Relaxed structures from a DFT study of Ge on Ga's site at the threading mixed (a+c) dislocation in GaN (P63mc)

They can include metastable forms and reference structures, such as a clean host or a free molecule. Learned potentials proposed many of the starting structures, and made any amorphous part.

The defect in the dipole's cell (Ga335GeN336, charge +1), relaxed in r2SCAN:
672
Lattice="19.2073 -19.3712 2.4399 18.9034 19.3712 -3.2153 0 0 10.3674" pbc="T T T"
N 16.953 11.996 -1.873
N 21.71 9.215 -1.78
N 20.169 11.986 -1.764
N 23.336 11.996 -1.799
N 15.477 14.845 -1.819
N 18.726 14.77 -1.665
Ga 13.678 10.163 -1.557
N 21.92 14.763 -1.643
Ga 28.037 7.456 -1.508
N 17.45 17.574 -1.45
Ga 26.447 10.168 -1.374
N 20.627 17.537 -1.438
Ga 16.893 10.118 -1.281
Ga 15.338 12.946 -1.324
Ga 24.908 7.429 -1.203
Ga 20.113 10.134 -1.154
Ga 23.296 10.161 -1.184
Ga 24.936 12.918 -1.19
Ga 26.615 4.721 -1.129
Ga 18.546 7.35 -1.146
Ga 21.754 7.39 -1.09
Ga 18.573 12.899 -1.135
Ga 21.773 12.908 -1.095
Ga 17.154 15.699 -1.007
Ga 20.333 4.613 -0.916
Ga 23.507 4.649 -0.941
Ga 20.359 15.672 -0.944
Ga 28.582 2.084 -0.804
Ga 25.453 1.911 -0.697
Ga 19.084 18.451 -0.719
Ga 35.331 0.973 -0.634
Ga 32.187 1.268 -0.627
Ga 19.14 1.822 -0.626
Ga 22.299 1.865 -0.634
Ga 30.315 -0.531 -0.516
Ga 24.218 -0.892 -0.324
Ga 27.358 -0.815 -0.343
N 7.078 4.64 -0.284
N 32.526 4.771 -0.306
Ga 12.85 0.538 -0.131
Ga 34.179 3.771 -0.099
N 10.353 4.575 -0.116
N 8.862 7.396 -0.066
Ga 26.213 -3.638 0.02
Ga 9.881 0.841 0.026
Ga 3.566 0.919 0.046
Ga 6.731 0.912 0.034
N 31.314 -4.393 0.117
N 10.524 10.207 0.095
Ga 29.488 -3.571 0.238
N 12.12 7.323 0.216
Ga 16.794 -3.798 0.317
Ga 5.443 3.695 0.259
Ga 8.654 3.663 0.327
N 29.599 4.777 0.274
N 13.719 4.407 0.4
N 27.985 7.46 0.434
N 13.722 10.18 0.416
Ga 7.211 6.468 0.451
Ga 11.927 3.575 0.554
Ga 10.429 6.412 0.636
N 15.329 7.283 0.586
N 26.407 10.18 0.571
N 15.374 12.97 0.644
Ga 31.275 -6.295 0.722
N 12.204 -4.769 0.725
N 24.895 7.417 0.744
N 16.917 10.124 0.684
Ga 15.4 -6.583 0.837
Ge 31.179 4.112 0.758
N 26.607 4.689 0.816
N 18.566 7.331 0.818
N 20.115 10.135 0.803
N 23.278 10.167 0.766
N 18.572 12.918 0.825
N 24.894 12.945 0.759
N 10.644 -7.435 0.884
N 17.13 4.503 0.923
Ga 29.61 6.635 0.903
N 21.761 7.375 0.865
Ga 12.082 9.203 0.862
N 21.749 12.929 0.858
N 33.482 -1.652 0.986
N 20.365 4.581 1.044
N 23.527 4.623 1.011
Ga 13.674 6.287 1.013
N 17.132 15.728 0.953
N 20.323 15.705 1.012
Ga 13.848 -9.262 1.081
Ga 28.017 9.279 1.062
Ga 13.696 12.052 1.067
N 7.55 -7.386 1.232
Ga 13.846 -4.056 1.186
Ga 33.124 -3.54 1.235
N 28.64 2.001 1.152
Ga 15.277 9.173 1.184
N 19.04 18.494 1.235
Ga 12.276 -6.578 1.336
N 9.224 -4.665 1.263
N 35.34 1.036 1.326
N 32.197 1.369 1.316
N 16.013 1.633 1.349
N 19.17 1.778 1.333
N 22.335 1.833 1.324
N 25.495 1.876 1.263
Ga 26.497 6.535 1.319
Ga 24.876 9.252 1.339
Ga 16.934 11.981 1.344
N 30.3 -0.569 1.416
Ga 28.165 3.809 1.434
Ga 16.952 6.399 1.399
Ga 18.509 9.199 1.398
Ga 21.714 9.227 1.45
Ga 23.338 11.994 1.435
Ga 15.452 14.797 1.393
Ga 10.692 -9.233 1.503
N 6.157 -4.607 1.489
Ga 20.188 6.451 1.544
Ga 23.368 6.481 1.517
Ga 20.156 11.977 1.462
N 11.199 -1.985 1.559
N 24.247 -0.925 1.631
N 27.377 -0.858 1.609
Ga 15.606 3.507 1.583
Ga 18.703 14.744 1.556
Ga 21.902 14.747 1.587
N 8.056 -1.85 1.677
N 14.761 -1.371 1.7
N 17.905 -1.06 1.721
N 21.085 -0.967 1.661
Ga 35.145 -0.856 1.735
Ga 18.81 3.651 1.741
Ga 25.13 3.733 1.68
Ga 9.162 -6.501 1.777
Ga 10.829 -3.821 1.846
N 4.893 -1.832 1.753
N 12.833 0.569 1.799
Ga 21.995 3.698 1.766
N 34.154 3.871 1.828
Ga 17.43 17.533 1.774
Ga 20.601 17.512 1.789
N 23.036 -3.713 1.943
Ga 32.122 -0.594 1.869
N 19.877 -3.751 2.02
N 26.243 -3.676 1.981
N 3.59 0.943 2.001
N 6.755 0.939 1.988
N 9.896 0.882 1.978
Ga 23.964 0.948 2.044
Ga 27.134 1.02 1.986
Ga 30.302 1.352 1.991
N 23.066 -14.725 2.121
Ga 7.764 -3.707 2.128
Ga 17.671 0.828 2.101
Ga 20.805 0.909 2.076
Ga 33.836 2.014 2.13
N 19.893 -14.72 2.192
N 21.626 -6.488 2.189
N 24.819 -6.461 2.169
Ga 4.628 -3.691 2.247
N 29.506 -3.569 2.181
Ga 14.655 0.575 2.245
N 5.469 3.719 2.217
N 21.63 -11.98 2.271
N 24.828 -11.97 2.25
N 23.271 -9.226 2.26
N 26.488 -9.2 2.317
N 28.058 -6.404 2.32
N 16.773 -3.884 2.254
N 8.685 3.699 2.29
N 16.766 -14.652 2.395
N 18.474 -11.968 2.44
N 20.095 -9.246 2.362
N 18.476 -6.538 2.375
Ga 19.557 -1.885 2.437
Ga 22.717 -1.842 2.381
Ga 25.879 -1.798 2.374
Ga 29.037 -1.691 2.35
Ga 12.875 -1.395 2.401
Ga 9.703 -1.002 2.38
Ga 6.519 -0.93 2.445
N 7.234 6.488 2.411
Ga 19.604 -18.452 2.52
Ga 16.392 -2.037 2.53
Ga 3.346 -0.924 2.482
N 11.961 3.596 2.512
N 31.116 3.886 2.509
N 16.941 -9.256 2.626
N 10.465 6.43 2.603
Ga 21.474 -15.685 2.722
N 31.343 -6.294 2.699
Ga 21.494 -4.623 2.689
Ga 24.669 -4.587 2.664
Ga 11.563 1.7 2.71
Ga 2.044 1.846 2.729
Ga 5.212 1.85 2.706
Ga 8.384 1.818 2.72
Ga 18.335 -15.676 2.839
N 15.336 -11.938 2.769
Ga 23.24 -7.372 2.843
N 15.342 -6.561 2.776
Ga 27.925 -4.506 2.791
N 29.555 6.555 2.83
N 12.118 9.198 2.835
Ga 20.067 -12.918 2.945
Ga 23.225 -12.909 2.852
Ga 21.701 -10.153 2.939
Ga 24.876 -10.127 2.91
Ga 26.443 -7.331 2.897
Ga 18.391 -4.682 2.858
Ga 7.101 4.613 2.938
Ga 32.753 4.739 2.905
Ga 28.086 -10.115 3.033
N 13.79 -9.24 3.021
Ga 20.092 -7.408 2.953
N 13.729 -3.784 3.005
N 13.735 6.297 2.992
N 27.972 9.247 3.002
N 13.718 12.066 3.041
Ga 18.559 -10.159 3.125
Ga 29.679 -7.276 3.135
Ga 10.36 4.531 3.097
Ga 16.948 -12.881 3.193
N 12.206 -11.894 3.218
Ga 16.973 -7.435 3.239
N 33.116 -3.528 3.191
Ga 8.852 7.379 3.15
N 15.308 9.172 3.156
N 12.214 -6.529 3.275
Ga 15.32 -4.72 3.33
N 26.452 6.49 3.261
N 24.852 9.233 3.285
Ga 10.49 10.192 3.307
N 16.954 11.996 3.311
N 10.636 -9.208 3.444
Ga 31.369 -4.435 3.356
N 28.113 3.753 3.357
N 16.979 6.379 3.365
Ga 12.08 7.297 3.425
N 18.524 9.195 3.36
N 21.71 9.215 3.403
N 20.169 11.985 3.42
N 23.337 11.996 3.385
N 15.477 14.845 3.365
Ga 15.422 -10.132 3.459
N 15.54 3.519 3.52
Ga 29.683 4.783 3.542
N 20.181 6.426 3.502
N 23.339 6.448 3.467
N 18.726 14.77 3.519
N 21.92 14.763 3.541
Ga 13.841 -12.759 3.636
N 25.076 3.682 3.627
Ga 13.758 4.417 3.637
Ga 13.678 10.163 3.627
Ga 13.842 -7.438 3.675
N 9.104 -6.464 3.72
N 35.104 -0.813 3.687
N 18.769 3.62 3.699
N 21.95 3.655 3.72
Ga 28.036 7.463 3.685
N 20.627 17.536 3.746
N 17.45 17.573 3.733
N 10.735 -3.741 3.781
N 32.083 -0.562 3.803
Ga 15.295 7.289 3.797
Ga 26.447 10.169 3.811
Ga 12.268 -10.091 3.881
N 27.087 0.979 3.944
N 30.29 1.371 3.932
Ga 16.893 10.118 3.902
Ga 15.339 12.946 3.859
Ga 12.351 -4.725 3.971
N 20.754 0.86 4.029
N 23.907 0.896 3.999
Ga 18.546 7.35 4.038
Ga 24.909 7.429 3.982
Ga 20.113 10.134 4.03
Ga 23.297 10.161 4
Ga 18.573 12.899 4.049
Ga 24.936 12.918 3.994
Ga 10.707 -7.411 4.129
N 7.699 -3.66 4.074
N 17.623 0.787 4.051
N 33.836 2.096 4.075
Ga 17.083 4.554 4.136
Ga 26.614 4.722 4.063
Ga 21.755 7.389 4.095
Ga 21.773 12.908 4.088
N 4.577 -3.653 4.199
Ga 33.464 -1.731 4.208
N 14.618 0.547 4.178
Ga 23.508 4.649 4.244
Ga 17.154 15.698 4.176
Ga 20.359 15.672 4.239
N 22.668 -1.892 4.336
N 25.834 -1.848 4.329
N 28.974 -1.753 4.301
N 12.823 -1.327 4.337
N 9.645 -0.952 4.339
Ga 20.334 4.613 4.268
N 19.507 -1.939 4.392
N 3.294 -0.883 4.437
N 6.46 -0.884 4.401
Ga 28.59 2.085 4.388
N 19.622 -18.419 4.476
Ga 7.574 -7.384 4.473
Ga 9.252 -4.688 4.506
N 16.39 -2.114 4.481
Ga 35.335 0.972 4.549
Ga 25.454 1.912 4.49
Ga 19.084 18.451 4.465
N 21.445 -4.663 4.641
N 24.644 -4.62 4.624
Ga 32.199 1.264 4.556
Ga 15.987 1.71 4.571
Ga 19.141 1.822 4.558
Ga 22.299 1.865 4.551
N 21.493 -15.661 4.675
Ga 6.151 -4.622 4.725
Ga 30.314 -0.514 4.681
N 11.5 1.782 4.668
N 1.993 1.888 4.682
N 5.166 1.89 4.661
N 8.344 1.865 4.677
N 18.345 -15.642 4.787
N 23.234 -12.892 4.806
N 23.22 -7.387 4.798
N 18.316 -4.739 4.803
N 27.921 -4.549 4.761
Ga 11.148 -2.071 4.792
Ga 27.358 -0.813 4.842
N 32.573 4.781 4.827
N 20.058 -12.902 4.894
N 21.685 -10.151 4.89
N 24.882 -10.123 4.868
N 20.047 -7.428 4.9
N 26.448 -7.344 4.861
Ga 8.024 -1.882 4.904
Ga 14.734 -1.285 4.937
Ga 17.884 -0.997 4.942
Ga 21.059 -0.928 4.887
Ga 24.219 -0.892 4.86
N 7.079 4.641 4.9
N 28.11 -10.113 4.999
Ga 4.865 -1.854 4.981
N 16.916 -12.858 5.133
N 18.521 -10.159 5.069
N 29.716 -7.289 5.109
Ga 12.85 0.538 5.052
Ga 34.18 3.777 5.082
N 10.354 4.575 5.068
N 8.862 7.396 5.118
Ga 18.09 -17.507 5.241
N 16.904 -7.465 5.182
Ga 23.012 -3.68 5.17
Ga 26.214 -3.637 5.204
Ga 9.881 0.841 5.21
Ga 3.567 0.918 5.229
Ga 6.731 0.912 5.218
N 15.202 -4.81 5.268
N 31.314 -4.393 5.3
Ga 19.864 -3.71 5.252
N 10.524 10.207 5.279
Ga 19.96 -14.756 5.427
Ga 23.108 -14.752 5.35
N 15.366 -10.147 5.399
Ga 21.627 -6.461 5.421
Ga 24.802 -6.434 5.396
Ga 29.491 -3.569 5.422
Ga 5.445 3.695 5.443
N 12.12 7.323 5.399
Ga 21.666 -11.99 5.504
Ga 24.841 -11.978 5.476
Ga 23.279 -9.215 5.49
Ga 26.476 -9.194 5.54
Ga 28.023 -6.384 5.539
Ga 16.795 -3.797 5.5
Ga 8.654 3.663 5.511
N 29.57 4.795 5.47
Ga 16.878 -14.704 5.635
N 13.786 -12.809 5.562
Ga 20.126 -9.235 5.599
N 13.767 -7.474 5.615
Ga 18.501 -6.505 5.616
N 13.719 4.407 5.584
Ga 7.212 6.468 5.635
N 27.988 7.468 5.623
N 13.722 10.18 5.6
Ga 18.538 -11.982 5.679
Ga 11.927 3.575 5.738
N 12.207 -10.129 5.82
Ga 10.429 6.412 5.82
N 15.329 7.283 5.77
N 26.408 10.183 5.755
N 15.374 12.97 5.827
Ga 16.996 -9.255 5.869
Ga 31.276 -6.295 5.906
N 12.204 -4.768 5.909
Ga 31.2 4.057 5.915
N 24.893 7.418 5.927
N 16.917 10.124 5.868
N 23.278 10.167 5.95
N 24.894 12.946 5.942
Ga 15.43 -11.946 6.018
Ga 15.401 -6.58 6.021
N 26.597 4.69 6.003
N 18.566 7.331 6.001
N 21.761 7.375 6.049
Ga 12.082 9.204 6.046
N 20.115 10.136 5.987
N 18.572 12.918 6.009
N 21.749 12.929 6.042
N 10.644 -7.433 6.068
N 17.13 4.503 6.107
Ga 29.613 6.611 6.081
N 17.132 15.729 6.137
N 33.478 -1.653 6.171
N 20.364 4.58 6.228
N 23.525 4.622 6.195
Ga 13.674 6.287 6.197
Ga 28.018 9.279 6.246
N 20.322 15.705 6.196
Ga 13.85 -9.258 6.265
N 28.644 2.008 6.338
Ga 13.696 12.052 6.251
N 7.55 -7.386 6.415
N 9.224 -4.664 6.446
Ga 13.847 -4.054 6.37
Ga 33.125 -3.539 6.419
N 25.495 1.875 6.447
Ga 15.277 9.173 6.367
N 19.039 18.495 6.418
Ga 12.285 -11.914 6.469
Ga 12.277 -6.577 6.52
N 35.346 1.032 6.51
N 32.218 1.356 6.496
N 16.013 1.633 6.532
N 19.17 1.778 6.517
N 22.335 1.833 6.508
Ga 26.499 6.537 6.499
Ga 24.876 9.253 6.522
Ga 16.934 11.981 6.527
N 30.293 -0.536 6.607
Ga 28.187 3.832 6.595
Ga 16.952 6.399 6.583
Ga 18.509 9.199 6.582
Ga 21.714 9.227 6.633
Ga 20.156 11.978 6.646
Ga 23.338 11.994 6.619
Ga 15.453 14.797 6.577
Ga 10.692 -9.23 6.688
N 6.157 -4.607 6.673
N 11.199 -1.984 6.742
Ga 20.188 6.451 6.728
Ga 23.368 6.481 6.7
Ga 18.703 14.745 6.74
N 21.085 -0.967 6.844
N 24.246 -0.926 6.815
N 27.374 -0.855 6.791
Ga 15.606 3.507 6.767
Ga 21.901 14.747 6.77
N 4.893 -1.832 6.936
N 8.055 -1.849 6.861
N 14.761 -1.371 6.883
N 17.905 -1.06 6.904
Ga 35.142 -0.857 6.917
Ga 18.81 3.651 6.925
Ga 21.995 3.697 6.95
Ga 25.131 3.733 6.865
Ga 9.162 -6.5 6.961
Ga 10.829 -3.821 7.03
N 12.833 0.569 6.982
N 34.145 3.865 7.016
Ga 17.43 17.534 6.957
Ga 20.601 17.513 6.973
N 23.037 -3.713 7.127
Ga 32.114 -0.584 7.052
N 18.04 -17.456 7.194
N 19.878 -3.751 7.204
N 26.244 -3.675 7.165
N 3.59 0.943 7.184
N 6.755 0.94 7.172
N 9.896 0.882 7.161
Ga 23.965 0.948 7.227
Ga 27.144 1.027 7.165
Ga 30.336 1.434 7.198
N 23.068 -14.725 7.305
Ga 7.764 -3.707 7.312
Ga 17.671 0.827 7.285
Ga 20.805 0.908 7.259
Ga 33.842 2.009 7.311
N 19.898 -14.721 7.376
N 24.829 -11.969 7.434
N 23.271 -9.225 7.444
N 21.626 -6.488 7.373
N 24.819 -6.46 7.353
N 16.773 -3.884 7.438
Ga 4.628 -3.691 7.431
N 29.508 -3.562 7.364
Ga 14.655 0.575 7.428
N 5.468 3.719 7.401
N 21.631 -11.98 7.455
N 20.096 -9.246 7.546
N 26.489 -9.199 7.501
N 28.059 -6.401 7.503
Ga 29.04 -1.677 7.527
N 8.685 3.699 7.473
N 16.782 -14.655 7.578
N 18.477 -11.967 7.623
N 18.477 -6.538 7.559
Ga 19.556 -1.885 7.621
Ga 22.717 -1.842 7.565
Ga 25.879 -1.795 7.558
Ga 12.875 -1.395 7.585
Ga 9.703 -1.002 7.564
Ga 6.519 -0.93 7.629
N 7.233 6.488 7.595
Ga 19.607 -18.453 7.703
Ga 16.392 -2.037 7.714
Ga 3.346 -0.924 7.666
N 11.961 3.597 7.696
N 31.084 3.771 7.736
N 16.941 -9.255 7.811
Ga 24.67 -4.586 7.848
N 10.465 6.43 7.786
Ga 21.478 -15.685 7.906
N 31.343 -6.293 7.883
Ga 21.494 -4.623 7.872
Ga 11.563 1.7 7.893
Ga 2.044 1.846 7.913
Ga 8.384 1.818 7.904
Ga 5.212 1.85 7.89
Ga 18.342 -15.678 8.025
Ga 23.226 -12.909 8.035
N 15.341 -11.935 7.959
Ga 23.24 -7.372 8.027
N 15.343 -6.561 7.959
Ga 18.391 -4.682 8.042
Ga 27.927 -4.501 7.974
N 29.55 6.546 8.021
N 12.118 9.198 8.018
Ga 20.068 -12.919 8.129
Ga 21.701 -10.153 8.123
Ga 24.877 -10.127 8.094
Ga 20.092 -7.408 8.136
Ga 26.444 -7.329 8.081
Ga 7.1 4.613 8.122
Ga 32.683 4.682 8.065
Ga 28.086 -10.114 8.217
N 13.791 -9.239 8.205
N 13.729 -3.783 8.189
N 13.735 6.297 8.175
N 27.971 9.246 8.188
N 13.718 12.067 8.224
Ga 18.558 -10.159 8.309
Ga 29.679 -7.275 8.319
Ga 10.36 4.531 8.28
Ga 8.852 7.379 8.334
N 15.308 9.172 8.339
Ga 16.949 -12.883 8.375
N 12.214 -11.896 8.406
Ga 16.973 -7.436 8.424
N 33.117 -3.528 8.376
N 26.449 6.49 8.443
N 12.215 -6.528 8.459
Ga 15.32 -4.72 8.514
Ga 31.369 -4.433 8.539
N 28.109 3.755 8.542
N 16.979 6.379 8.549
N 18.524 9.195 8.543
N 24.851 9.233 8.469
Ga 10.49 10.192 8.49
Ga 15.42 -10.135 8.645
N 10.639 -9.208 8.629
Ga 12.08 7.298 8.609
N 15.54 3.518 8.704
Ga 29.707 4.751 8.67
N 20.18 6.426 8.685
N 23.338 6.448 8.651
Ga 13.84 -12.801 8.806
N 25.073 3.681 8.812
Ga 13.758 4.417 8.82
Ga 13.842 -7.439 8.859
N 9.104 -6.464 8.904
N 35.104 -0.812 8.87
N 18.769 3.62 8.883
N 21.948 3.655 8.904
N 10.735 -3.74 8.965
N 32.085 -0.562 8.989
Ga 15.295 7.289 8.981
Ga 12.27 -10.098 9.064
N 27.082 0.975 9.126
N 30.278 1.348 9.138
Ga 12.351 -4.725 9.155
N 17.622 0.787 9.234
N 20.753 0.859 9.213
N 23.906 0.895 9.183
Ga 10.709 -7.411 9.312
N 7.699 -3.66 9.258
N 33.827 2.1 9.264
Ga 17.083 4.554 9.32
N 4.577 -3.652 9.382
Ga 33.465 -1.732 9.388
N 14.618 0.546 9.362
N 22.667 -1.893 9.52
N 25.833 -1.849 9.514
N 28.968 -1.762 9.481
N 12.823 -1.326 9.52
N 9.644 -0.952 9.523
N 19.506 -1.94 9.576
N 3.294 -0.882 9.62
N 6.46 -0.884 9.584
N 19.624 -18.42 9.66
Ga 7.574 -7.383 9.656
Ga 9.253 -4.688 9.69
N 16.39 -2.115 9.665
N 21.445 -4.664 9.824
N 24.643 -4.62 9.808
Ga 15.987 1.71 9.754
N 5.165 1.89 9.845
N 21.492 -15.661 9.859
Ga 6.151 -4.621 9.908
N 27.919 -4.551 9.944
N 11.5 1.783 9.852
N 1.991 1.888 9.866
N 8.343 1.865 9.86
N 18.341 -15.643 9.974
N 23.233 -12.892 9.99
N 23.22 -7.388 9.981
N 26.448 -7.345 10.044
N 18.314 -4.741 9.987
Ga 11.148 -2.07 9.976
N 20.057 -12.902 10.078
N 21.684 -10.151 10.074
N 24.881 -10.123 10.051
N 20.046 -7.43 10.084
Ga 8.024 -1.882 10.088
Ga 14.734 -1.286 10.121
Ga 17.884 -0.998 10.126
Ga 21.058 -0.928 10.071
N 28.11 -10.113 10.182
Ga 4.865 -1.854 10.165
N 16.914 -12.863 10.317
N 18.519 -10.162 10.253
N 29.716 -7.289 10.292
Ga 18.092 -17.508 10.425
N 16.902 -7.47 10.366
Ga 19.863 -3.711 10.436
Ga 23.011 -3.68 10.354
Ga 23.107 -14.752 10.534
N 15.202 -4.811 10.452
Ga 19.957 -14.756 10.61
N 15.36 -10.159 10.586
Ga 21.626 -6.462 10.605
Ga 24.802 -6.434 10.579
Ga 21.665 -11.991 10.688
Ga 24.84 -11.979 10.66
Ga 23.278 -9.216 10.674
Ga 26.475 -9.194 10.723
Ga 28.022 -6.385 10.722
Ga 16.866 -14.707 10.817
N 13.772 -12.85 10.755
Ga 20.124 -9.237 10.783
N 13.767 -7.478 10.799
Ga 18.499 -6.508 10.799
Ga 18.534 -11.984 10.862
N 12.207 -10.135 11.004
Ga 16.991 -9.262 11.051
Ga 15.414 -11.966 11.192
Ga 12.278 -11.924 11.642
N 18.035 -17.455 12.379
